Relaxed structures from a DFT study of an adlayer of CHC on Al-terminated Al3Ti(110)

They can include metastable forms and reference structures, such as a clean host or a free molecule. Learned potentials proposed many of the starting structures, and made any amorphous part.

A slab (Al66C32H16Ti18), relaxed in rev-vdW-DF2 with the first 48 atoms held:
132
Lattice="10.842 0 0 -2.7105 12.9145 0 0 0 27.5" pbc="T T F"
Al 1.355 2.152 6
Al 4.066 2.152 6
Al 6.776 2.152 6
Al 9.487 2.152 6
Al -1.355 6.457 6
Al 1.355 6.457 6
Al 4.066 6.457 6
Al 6.776 6.457 6
Al -1.355 10.762 6
Al 1.355 10.762 6
Al 4.066 10.762 6
Al 6.776 10.762 6
Al 0 0 7.355
Ti 2.711 0 7.355
Al 5.421 0 7.355
Ti 8.132 0 7.355
Ti 0 4.305 7.355
Al 2.71 4.305 7.355
Ti 5.421 4.305 7.355
Al 8.132 4.305 7.355
Al 0 8.61 7.355
Ti 2.711 8.61 7.355
Al 5.421 8.61 7.355
Ti 8.131 8.61 7.355
Al 1.355 2.152 8.71
Al 4.066 2.152 8.71
Al 6.776 2.152 8.71
Al 9.487 2.152 8.71
Al -1.355 6.457 8.71
Al 1.355 6.457 8.71
Al 4.066 6.457 8.71
Al 6.776 6.457 8.71
Al -1.355 10.762 8.71
Al 1.355 10.762 8.71
Al 4.066 10.762 8.71
Al 6.776 10.762 8.71
Ti 0 0 10.066
Al 2.711 0 10.066
Ti 5.421 0 10.066
Al 8.132 0 10.066
Al 0 4.305 10.066
Ti 2.71 4.305 10.066
Al 5.421 4.305 10.066
Ti 8.132 4.305 10.066
Ti 0 8.61 10.066
Al 2.711 8.61 10.066
Ti 5.421 8.61 10.066
Al 8.131 8.61 10.066
Al -1.418 10.857 11.296
Al 1.481 10.863 11.335
Al 1.358 2.184 11.42
Al 9.477 2.183 11.364
Al -1.337 6.417 11.375
Al 1.332 6.474 11.414
Al 4.103 6.49 11.393
Al 6.767 2.108 11.528
Al 4.026 2.177 11.496
Al 6.815 6.495 11.46
Al 6.794 10.727 11.489
Al 4.137 10.532 11.716
Al 10.771 0.149 12.596
Ti 5.434 4.334 12.603
Al 8.007 4.356 12.67
Ti 8.351 8.589 12.692
Ti 5.43 12.805 12.744
Ti 0.028 4.264 12.847
Al 0.018 9.396 12.77
Al 5.525 0.091 12.896
Al 2.872 4.626 12.87
Al 5.748 8.569 12.918
Ti 2.588 8.457 13.002
Ti -0.058 12.725 12.989
C 4.182 9.63 13.773
C 9.266 5.117 13.986
Al -0.13 6.532 14.114
C 1.108 0.584 14.194
C 9.277 0.73 14.201
C 4.082 0.813 14.161
Al -0.168 2.158 14.248
Al 7.846 2.162 14.152
C 1.467 4.918 14.248
Al 7.861 6.516 14.241
Al 5.082 2.53 14.313
C 6.178 4.801 14.337
Al 4.711 6.272 14.336
C -1.465 9.345 14.292
C 9.202 3.696 14.392
C 4.297 8.237 14.363
C 1.25 9.27 14.387
Al 7.881 10.73 14.387
Al 2.584 10.752 14.481
C -1.612 7.978 14.655
C 1.395 12.363 14.741
C 1.282 3.542 14.765
C -1.618 12.212 14.832
C 6.39 12.378 14.84
Al 2.455 1.896 14.947
C 1.241 7.953 14.986
Al 5.173 10.824 15.018
Al -0.174 10.701 15.102
C 6.548 5.607 15.396
H 9.317 3.598 15.502
H 4.286 8.261 15.47
Al 1.928 6.176 15.657
H 9.103 7.773 15.743
C 6.685 2.109 15.754
H 0.813 3.576 15.79
H -1.506 12.31 15.941
H 1.346 12.399 15.854
C 6.592 9.802 15.971
H 6.34 12.443 15.953
C 3.899 5.848 16.145
H 1.17 8.101 16.098
C 3.723 10.968 16.366
H 6.563 5.335 16.457
C 5.788 2.079 16.602
C 7.349 9.382 16.843
C 2.525 1.491 16.868
C 0.571 5.85 17.038
C -0.173 10.342 17.037
H 5.015 1.983 17.349
C 3.543 5.427 17.251
C 2.982 10.794 17.331
H 8.068 9.033 17.562
C -0.36 5.59 17.788
C 2.505 1.224 18.061
H 2.27 10.672 18.126
H 3.242 5.052 18.212
C -0.249 9.969 18.2
H 9.673 5.359 18.455
H 2.469 0.967 19.102
H -0.312 9.651 19.223

A slab (Al66C32H16Ti18), relaxed in rev-vdW-DF2 with the first 48 atoms held:
132
Lattice="10.842 0 0 -2.7105 12.9145 0 0 0 27.5" pbc="T T F"
Al 1.355 2.152 6
Al 4.066 2.152 6
Al 6.776 2.152 6
Al 9.487 2.152 6
Al -1.355 6.457 6
Al 1.355 6.457 6
Al 4.066 6.457 6
Al 6.776 6.457 6
Al -1.355 10.762 6
Al 1.355 10.762 6
Al 4.066 10.762 6
Al 6.776 10.762 6
Al 0 0 7.355
Ti 2.711 0 7.355
Al 5.421 0 7.355
Ti 8.132 0 7.355
Ti 0 4.305 7.355
Al 2.71 4.305 7.355
Ti 5.421 4.305 7.355
Al 8.132 4.305 7.355
Al 0 8.61 7.355
Ti 2.711 8.61 7.355
Al 5.421 8.61 7.355
Ti 8.131 8.61 7.355
Al 1.355 2.152 8.71
Al 4.066 2.152 8.71
Al 6.776 2.152 8.71
Al 9.487 2.152 8.71
Al -1.355 6.457 8.71
Al 1.355 6.457 8.71
Al 4.066 6.457 8.71
Al 6.776 6.457 8.71
Al -1.355 10.762 8.71
Al 1.355 10.762 8.71
Al 4.066 10.762 8.71
Al 6.776 10.762 8.71
Ti 0 0 10.066
Al 2.711 0 10.066
Ti 5.421 0 10.066
Al 8.132 0 10.066
Al 0 4.305 10.066
Ti 2.71 4.305 10.066
Al 5.421 4.305 10.066
Ti 8.132 4.305 10.066
Ti 0 8.61 10.066
Al 2.711 8.61 10.066
Ti 5.421 8.61 10.066
Al 8.131 8.61 10.066
Al 9.508 2.144 11.386
Al 1.327 2.171 11.444
Al 4.075 6.451 11.408
Al 6.836 6.452 11.414
Al 4.091 10.74 11.424
Al -1.374 10.814 11.364
Al 1.38 10.809 11.443
Al 6.788 2.101 11.495
Al -1.318 6.471 11.49
Al 1.357 6.532 11.514
Al 6.78 10.691 11.464
Al 4.061 2.075 11.691
Ti 5.5 4.331 12.636
Al 8.086 4.283 12.684
Al 2.885 4.387 12.706
Al 5.538 8.412 12.678
Ti 8.124 8.625 12.688
Al 2.953 12.821 12.721
Ti 5.522 12.765 12.655
Al -2.676 12.908 12.668
Al -0.14 8.911 12.821
Ti 0.055 4.264 12.95
Ti 2.706 8.645 12.865
Ti 0.074 12.835 13.081
C 3.899 1.549 13.978
C 9.271 5.112 14.041
Al 7.811 2.071 14.106
Al 7.655 6.431 14.142
C 9.271 0.609 14.214
C 1.701 4.663 14.234
C 4.352 8.757 14.154
C 4.525 0.27 14.339
Al -0.188 2.075 14.28
Al 1.924 6.596 14.277
C -1.786 9.286 14.327
Al 4.695 10.737 14.324
Al 1.802 10.864 14.286
C 1.128 0.405 14.358
C 9.161 3.644 14.405
C 6.204 4.705 14.389
C 0.995 9.034 14.502
C 6.25 12.223 14.803
Al 4.989 3.002 14.882
C 3.717 7.697 14.916
C 8.682 7.996 14.888
C 1.174 3.545 14.979
Al 4.688 5.969 15.032
Al 7.726 10.803 15.016
Al 2.294 1.889 15.189
C -1.507 12.176 15.238
Al -0.775 6.506 15.287
C 0.768 7.877 15.323
H 4.895 0.142 15.36
Al -0.516 10.374 15.37
H 9.187 3.542 15.516
C 6.555 5.532 15.515
C 6.717 2.024 15.768
H 8.073 8.12 15.811
C 3.404 11.025 15.8
H 5.776 12.308 15.803
H 0.674 3.842 15.924
H 3.286 8.046 15.877
C 4.015 4.098 16.245
H -1.287 12.473 16.286
H 0.841 8.009 16.421
H 6.942 5.147 16.469
C 6.89 9.896 16.538
C 2.532 11.021 16.674
C 6.09 1.967 16.827
C 3.536 5.005 16.928
C 2.693 1.389 17.032
C -0.69 5.649 17.033
C -0.464 10.077 17.292
C 6.227 9.42 17.449
H 1.79 10.997 17.457
H 3.029 5.694 17.583
H 5.518 1.89 17.735
C -0.668 5.063 18.106
C 2.861 1.057 18.197
H 5.66 8.994 18.252
C -0.474 9.884 18.497
H -0.647 4.555 19.05
H 2.982 0.748 19.217
H -0.517 9.698 19.552

A slab (Al66C36H18Ti18), relaxed in rev-vdW-DF2 with the first 48 atoms held:
138
Lattice="10.842 0 0 -2.7105 12.9145 0 0 0 27.5" pbc="T T F"
Al 1.355 2.152 6
Al 4.066 2.152 6
Al 6.776 2.152 6
Al 9.487 2.152 6
Al -1.355 6.457 6
Al 1.355 6.457 6
Al 4.066 6.457 6
Al 6.776 6.457 6
Al -1.355 10.762 6
Al 1.355 10.762 6
Al 4.066 10.762 6
Al 6.776 10.762 6
Al 0 0 7.355
Ti 2.711 0 7.355
Al 5.421 0 7.355
Ti 8.132 0 7.355
Ti 0 4.305 7.355
Al 2.71 4.305 7.355
Ti 5.421 4.305 7.355
Al 8.132 4.305 7.355
Al 0 8.61 7.355
Ti 2.711 8.61 7.355
Al 5.421 8.61 7.355
Ti 8.131 8.61 7.355
Al 1.355 2.152 8.71
Al 4.066 2.152 8.71
Al 6.776 2.152 8.71
Al 9.487 2.152 8.71
Al -1.355 6.457 8.71
Al 1.355 6.457 8.71
Al 4.066 6.457 8.71
Al 6.776 6.457 8.71
Al -1.355 10.762 8.71
Al 1.355 10.762 8.71
Al 4.066 10.762 8.71
Al 6.776 10.762 8.71
Ti 0 0 10.066
Al 2.711 0 10.066
Ti 5.421 0 10.066
Al 8.132 0 10.066
Al 0 4.305 10.066
Ti 2.71 4.305 10.066
Al 5.421 4.305 10.066
Ti 8.132 4.305 10.066
Ti 0 8.61 10.066
Al 2.711 8.61 10.066
Ti 5.421 8.61 10.066
Al 8.131 8.61 10.066
Al 9.476 6.448 11.278
Al 4.018 10.744 11.342
Al -1.352 10.784 11.312
Al 1.33 2.135 11.357
Al 4.057 2.178 11.385
Al 6.778 2.167 11.425
Al 1.52 6.356 11.409
Al 4.153 6.466 11.414
Al 6.742 10.777 11.399
Al 9.467 2.176 11.461
Al 6.821 6.479 11.476
Al 1.302 10.712 11.814
Al 5.583 8.645 12.63
Ti 2.509 0.028 12.651
Al 10.713 0.032 12.73
Ti 5.516 4.263 12.712
Ti 5.366 12.801 12.744
Al 8.141 4.4 12.802
Al 5.083 0.213 12.914
Al 2.815 4.225 12.869
Ti 2.825 8.605 12.862
Ti 0.18 4.19 13.001
Al 0.068 7.76 13.008
Ti 8.367 8.837 12.98
C 6.568 11.511 13.525
C 1.707 10.157 13.825
Al -1.267 11.053 13.949
C -0.289 6.084 14.004
C 9.362 5.181 14.143
C 6.566 0.377 14.198
Al 9.521 2.106 14.205
Al 6.579 2.368 14.239
C 4.267 4.643 14.24
Al 6.647 6.429 14.207
C 7.475 10.663 14.233
C 3.421 0.645 14.332
Al 1.406 1.64 14.325
C 4.317 8.545 14.25
C -0.753 9.148 14.322
Al 3.846 6.537 14.403
C 1.441 3.665 14.546
C 0.782 9.162 14.467
Al 3.547 10.428 14.674
C 4.434 12.187 14.846
C 5.068 3.644 14.961
C 0.04 12.354 14.979
H 9.34 4.527 15.055
C 5.346 7.884 15.134
H 7.736 11.143 15.231
Al 1.04 5.456 15.287
C -1.675 8.474 15.296
H 1.126 8.631 15.384
Al 7.078 8.976 15.389
C -0.161 1.028 15.566
Al 3.885 2.122 15.63
C 8.223 2.565 15.642
Al 9.336 6.573 15.627
C 2.082 3 15.655
H 5.136 12.361 15.683
H 5.652 4.101 15.784
H -0.679 12.69 15.761
Al 0.982 10.886 15.871
C 7.264 6.094 16.093
C 2.503 6.419 16.132
H 5.053 7.809 16.206
H -1.742 9.083 16.229
C 10.561 0.239 16.509
C 7.507 2.594 16.643
H 1.624 3.133 16.651
C 2.747 10.438 16.673
C -0.401 5.539 16.943
C 3.176 6.794 17.093
C 7.451 6.035 17.309
C 6.936 9.593 17.254
H 7.757 12.452 17.322
C 4.393 1.362 17.356
C 3.7 10.092 17.364
C -0.095 10.35 17.412
H 6.835 2.565 17.485
C 0.154 4.862 17.806
H 3.761 7.125 17.93
H 4.608 9.857 17.897
C 4.678 0.757 18.38
H 7.641 5.951 18.363
C 6.906 9.964 18.42
C -0.609 10.044 18.478
H 0.655 4.283 18.56
H 4.913 0.204 19.268
H -1.075 9.763 19.401
H 6.893 10.302 19.438

A slab (Al66C36H18Ti18), relaxed in rev-vdW-DF2 with the first 48 atoms held:
138
Lattice="10.842 0 0 -2.7105 12.9145 0 0 0 27.5" pbc="T T F"
Al 1.355 2.152 6
Al 4.066 2.152 6
Al 6.776 2.152 6
Al 9.487 2.152 6
Al -1.355 6.457 6
Al 1.355 6.457 6
Al 4.066 6.457 6
Al 6.776 6.457 6
Al -1.355 10.762 6
Al 1.355 10.762 6
Al 4.066 10.762 6
Al 6.776 10.762 6
Al 0 0 7.355
Ti 2.711 0 7.355
Al 5.421 0 7.355
Ti 8.132 0 7.355
Ti 0 4.305 7.355
Al 2.71 4.305 7.355
Ti 5.421 4.305 7.355
Al 8.132 4.305 7.355
Al 0 8.61 7.355
Ti 2.711 8.61 7.355
Al 5.421 8.61 7.355
Ti 8.131 8.61 7.355
Al 1.355 2.152 8.71
Al 4.066 2.152 8.71
Al 6.776 2.152 8.71
Al 9.487 2.152 8.71
Al -1.355 6.457 8.71
Al 1.355 6.457 8.71
Al 4.066 6.457 8.71
Al 6.776 6.457 8.71
Al -1.355 10.762 8.71
Al 1.355 10.762 8.71
Al 4.066 10.762 8.71
Al 6.776 10.762 8.71
Ti 0 0 10.066
Al 2.711 0 10.066
Ti 5.421 0 10.066
Al 8.132 0 10.066
Al 0 4.305 10.066
Ti 2.71 4.305 10.066
Al 5.421 4.305 10.066
Ti 8.132 4.305 10.066
Ti 0 8.61 10.066
Al 2.711 8.61 10.066
Ti 5.421 8.61 10.066
Al 8.131 8.61 10.066
Al 1.347 2.067 11.348
Al 4.047 2.269 11.322
Al 1.454 6.422 11.343
Al 4.187 6.507 11.336
Al -1.549 10.788 11.314
Al 6.819 2.146 11.396
Al 9.502 2.146 11.397
Al 6.887 6.43 11.401
Al 3.987 10.832 11.364
Al 6.624 10.841 11.379
Al 1.35 10.733 11.562
Al -1.244 6.467 11.664
Ti 5.58 4.212 12.636
Al 5.309 8.819 12.611
Al 10.748 0.043 12.677
Al 8.18 4.222 12.736
Ti 0.325 4.205 12.826
Al 3.019 4.591 12.807
Ti 7.943 8.855 12.819
Ti 8.078 0.072 12.921
Al 4.934 0.438 12.908
Ti 2.659 8.518 12.863
Al -0.305 9.051 12.872
Ti -0.316 12.465 13.037
C -1.666 10.585 13.409
C -0.812 5.814 13.694
C 1.531 10.097 13.793
Al 6.417 6.378 14.027
Al 1.08 6.526 14.147
C 6.398 0.385 14.156
Al 1.512 1.995 14.184
C 9.513 4.541 14.228
C 4.654 4.985 14.21
C 4.153 8.655 14.238
C 9.521 0.19 14.343
C 3.321 0.883 14.289
Al 6.657 2.335 14.272
C 1.708 4.088 14.277
C 1.007 8.721 14.287
Al 9.639 2.361 14.409
C 8.113 10.207 14.434
C 5.455 8.063 14.605
Al 3.805 6.693 14.668
Al 9.04 7.199 14.748
Al 6.298 11.084 14.702
Al 3.349 10.399 14.768
C 5.255 3.787 14.901
C 4.211 12.166 14.853
C 0.136 12.707 15.215
H 9.305 4.489 15.308
H 8.428 9.559 15.276
Al -1.798 11.808 15.289
C 2.343 3.636 15.408
H 0.95 8.571 15.382
Al 3.935 2.402 15.512
H 5.986 8.468 15.475
Al 0.852 10.908 15.518
C 7.412 12.834 15.583
H 5.919 4.124 15.717
C 8.232 2.429 15.817
C 7.271 6.079 15.765
H 4.686 12.406 15.827
C 2.064 6.547 15.922
C 0.572 2 15.977
H 2.485 0.188 16.188
H 2.094 4.083 16.384
H 9.601 0.198 16.509
C -0.911 7.506 16.473
C 5.992 10.371 16.532
C 7.387 2.251 16.695
C 2.988 6.666 16.745
C 2.398 10.372 16.681
C -0.703 10.59 16.739
C 7.674 5.882 16.909
C 0.228 2.299 17.124
C 4.189 1.771 17.348
H 6.61 2.092 17.428
C -1.571 10.931 17.541
H 3.646 6.755 17.592
C -0.353 7.631 17.554
C 6.054 9.9 17.662
C 2.895 10.275 17.799
H 8.076 5.723 17.89
H -0.136 2.521 18.108
H 8.464 11.111 18.229
C 4.316 1.387 18.502
H 0.163 7.773 18.483
H 6.113 9.453 18.635
H 3.359 10.217 18.763
H 4.413 1.038 19.511

A slab (Al66C36H18Ti18), relaxed in rev-vdW-DF2 with the first 48 atoms held:
138
Lattice="10.842 0 0 -2.7105 12.9145 0 0 0 27.5" pbc="T T F"
Al 1.355 2.152 6
Al 4.066 2.152 6
Al 6.776 2.152 6
Al 9.487 2.152 6
Al -1.355 6.457 6
Al 1.355 6.457 6
Al 4.066 6.457 6
Al 6.776 6.457 6
Al -1.355 10.762 6
Al 1.355 10.762 6
Al 4.066 10.762 6
Al 6.776 10.762 6
Al 0 0 7.355
Ti 2.711 0 7.355
Al 5.421 0 7.355
Ti 8.132 0 7.355
Ti 0 4.305 7.355
Al 2.71 4.305 7.355
Ti 5.421 4.305 7.355
Al 8.132 4.305 7.355
Al 0 8.61 7.355
Ti 2.711 8.61 7.355
Al 5.421 8.61 7.355
Ti 8.131 8.61 7.355
Al 1.355 2.152 8.71
Al 4.066 2.152 8.71
Al 6.776 2.152 8.71
Al 9.487 2.152 8.71
Al -1.355 6.457 8.71
Al 1.355 6.457 8.71
Al 4.066 6.457 8.71
Al 6.776 6.457 8.71
Al -1.355 10.762 8.71
Al 1.355 10.762 8.71
Al 4.066 10.762 8.71
Al 6.776 10.762 8.71
Ti 0 0 10.066
Al 2.711 0 10.066
Ti 5.421 0 10.066
Al 8.132 0 10.066
Al 0 4.305 10.066
Ti 2.71 4.305 10.066
Al 5.421 4.305 10.066
Ti 8.132 4.305 10.066
Ti 0 8.61 10.066
Al 2.711 8.61 10.066
Ti 5.421 8.61 10.066
Al 8.131 8.61 10.066
Al 1.492 6.386 11.331
Al 4 10.744 11.331
Al -1.368 10.78 11.345
Al 1.303 2.133 11.35
Al 4.005 2.212 11.416
Al 6.756 2.167 11.423
Al 9.442 2.166 11.429
Al -1.321 6.385 11.371
Al 4.173 6.479 11.355
Al 6.721 10.761 11.418
Al 6.833 6.479 11.516
Al 1.298 10.736 11.819
Ti 2.471 0.048 12.689
Al 10.683 0.034 12.746
Ti 5.493 4.248 12.706
Al 5.504 8.648 12.651
Ti 0.131 4.244 12.817
Al 2.881 4.396 12.828
Al -0.031 8.131 12.756
Ti 5.33 12.809 12.751
Al 5.042 0.287 12.929
Al 8.088 4.368 12.858
Ti 2.708 8.544 12.952
Ti 8.272 8.809 13.033
C -0.585 6.24 13.413
C 6.526 11.515 13.541
C 1.642 10.194 13.857
Al -1.317 11.074 14.005
C 9.357 5.281 14.111
C 6.526 0.407 14.205
Al 1.383 1.904 14.202
Al 9.482 2.131 14.153
Al 1.254 6.224 14.154
Al 6.532 2.388 14.26
C 4.448 4.924 14.273
Al 6.372 6.382 14.263
C 4.25 8.579 14.283
C 7.428 10.684 14.27
C 3.308 0.75 14.387
C 1.439 3.976 14.358
C -0.818 9.168 14.363
C 0.724 9.185 14.493
Al 3.483 10.462 14.688
H -0.962 4.595 14.839
Al 3.746 6.654 14.83
C 4.396 12.206 14.841
C 5.052 3.733 14.959
C -0.004 12.433 15.016
C 5.257 7.972 15.247
C -1.747 8.397 15.265
H 7.693 11.176 15.261
H 1.053 8.686 15.429
Al 7.03 8.996 15.427
C -0.097 1.194 15.494
C 2.017 3.371 15.496
Al 3.751 2.321 15.614
C 8.221 2.623 15.604
Al 9.167 6.478 15.703
H 5.102 12.368 15.677
H 5.685 4.071 15.803
H -0.746 12.733 15.789
Al 0.949 10.957 15.886
C 1.933 6.553 15.986
C 7.091 6.068 16.107
H -1.802 8.947 16.238
H 4.971 8.022 16.326
C 10.711 0.427 16.462
H 1.571 3.629 16.473
C 7.515 2.659 16.612
C 2.717 10.477 16.691
C 2.767 6.691 16.895
C -0.663 5.731 17.189
C 7.294 6.05 17.322
C 6.916 9.674 17.271
H 7.968 12.672 17.306
C 4.196 1.629 17.383
C 3.623 10.123 17.439
C -0.139 10.358 17.388
H 6.863 2.649 17.469
H 3.3 6.772 17.826
H 4.491 9.877 18.029
C -0.171 5.15 18.145
C 4.485 1.065 18.428
H 7.51 5.996 18.372
C -0.662 9.95 18.414
C 6.868 10.122 18.408
H 0.291 4.641 18.968
H 4.721 0.554 19.341
H -1.137 9.575 19.298
H 6.85 10.524 19.402

A slab (Al66C36H18Ti18), relaxed in rev-vdW-DF2 with the first 48 atoms held:
138
Lattice="10.842 0 0 -2.7105 12.9145 0 0 0 27.5" pbc="T T F"
Al 1.355 2.152 6
Al 4.066 2.152 6
Al 6.776 2.152 6
Al 9.487 2.152 6
Al -1.355 6.457 6
Al 1.355 6.457 6
Al 4.066 6.457 6
Al 6.776 6.457 6
Al -1.355 10.762 6
Al 1.355 10.762 6
Al 4.066 10.762 6
Al 6.776 10.762 6
Al 0 0 7.355
Ti 2.711 0 7.355
Al 5.421 0 7.355
Ti 8.132 0 7.355
Ti 0 4.305 7.355
Al 2.71 4.305 7.355
Ti 5.421 4.305 7.355
Al 8.132 4.305 7.355
Al 0 8.61 7.355
Ti 2.711 8.61 7.355
Al 5.421 8.61 7.355
Ti 8.131 8.61 7.355
Al 1.355 2.152 8.71
Al 4.066 2.152 8.71
Al 6.776 2.152 8.71
Al 9.487 2.152 8.71
Al -1.355 6.457 8.71
Al 1.355 6.457 8.71
Al 4.066 6.457 8.71
Al 6.776 6.457 8.71
Al -1.355 10.762 8.71
Al 1.355 10.762 8.71
Al 4.066 10.762 8.71
Al 6.776 10.762 8.71
Ti 0 0 10.066
Al 2.711 0 10.066
Ti 5.421 0 10.066
Al 8.132 0 10.066
Al 0 4.305 10.066
Ti 2.71 4.305 10.066
Al 5.421 4.305 10.066
Ti 8.132 4.305 10.066
Ti 0 8.61 10.066
Al 2.711 8.61 10.066
Ti 5.421 8.61 10.066
Al 8.131 8.61 10.066
Al -1.437 10.817 11.27
Al 1.342 2.094 11.371
Al 6.802 2.145 11.394
Al 4.025 2.212 11.36
Al 1.46 6.444 11.356
Al 4.152 6.481 11.362
Al 4.057 10.825 11.39
Al 6.725 10.783 11.36
Al 9.507 2.116 11.46
Al 6.82 6.418 11.544
Al 1.403 10.762 11.546
Al -1.27 6.507 11.609
Ti 5.51 4.212 12.63
Ti 7.968 8.59 12.748
Al 5.378 8.864 12.697
Al -2.691 12.846 12.68
Al 5.119 0.345 12.799
Al 8.138 4.173 12.758
Ti 0.147 4.262 12.84
Al 2.835 4.388 12.751
Ti 2.745 8.618 12.846
Ti -0.127 12.713 12.899
Ti 5.424 12.877 12.934
Al -0.51 9.706 13.278
C -0.939 6.072 13.725
C 1.629 10.283 13.72
Al 0.887 6.89 13.935
C 4.318 4.833 14.061
C 6.407 0.446 14.226
Al 1.432 1.924 14.206
C 9.354 4.805 14.2
C 1.018 8.931 14.202
Al 6.536 2.406 14.308
C 1.466 4.004 14.299
C 4.097 8.464 14.306
C 6.875 12.735 14.341
C 3.385 0.97 14.365
Al 9.556 1.995 14.412
Al 6.597 6.942 14.372
C 8.647 9.656 14.363
Al 6.719 10.598 14.385
Al 3.553 10.445 14.636
Al 3.563 6.495 14.67
C 5.138 3.863 14.839
C 8.193 8.418 15.01
C 4.149 12.294 14.989
Al -1.523 11.432 15.119
C 4.978 7.778 15.205
C 0.265 12.765 15.223
H 9.323 4.517 15.266
H 1.095 8.778 15.301
C 2.098 3.57 15.44
Al 9.203 6.81 15.507
C 7.62 12.344 15.469
Al 3.818 2.534 15.583
H 5.736 4.346 15.629
Al 1.148 11.072 15.574
C 1.73 6.558 15.719
C 8.179 2.467 15.765
H 7.449 8.591 15.815
C 0.359 1.788 15.918
H 4.713 12.492 15.916
C 7.226 5.963 15.991
H 2.411 0.17 16.131
H 5.077 8.115 16.245
C 6.157 10.275 16.265
H 1.658 3.875 16.402
H 7.185 12.515 16.459
C 7.314 2.456 16.642
C 2.587 6.455 16.616
C 2.627 10.209 16.592
C -0.413 10.442 16.686
C -0.055 1.927 17.071
C 7.374 5.633 17.164
C -0.735 6.535 17.208
C 4.132 1.984 17.437
H 6.533 2.416 17.389
C -1.185 10.036 17.55
C 6.045 10.239 17.485
H 3.099 6.319 17.553
C 3.051 9.735 17.641
H 10.381 2.026 18.059
H 7.555 5.304 18.169
H -1.889 9.642 18.257
C -0.34 6.428 18.359
C 4.313 1.649 18.599
H 3.427 9.318 18.554
H 5.936 10.23 18.551
H 0.049 6.33 19.353
H 4.455 1.337 19.615
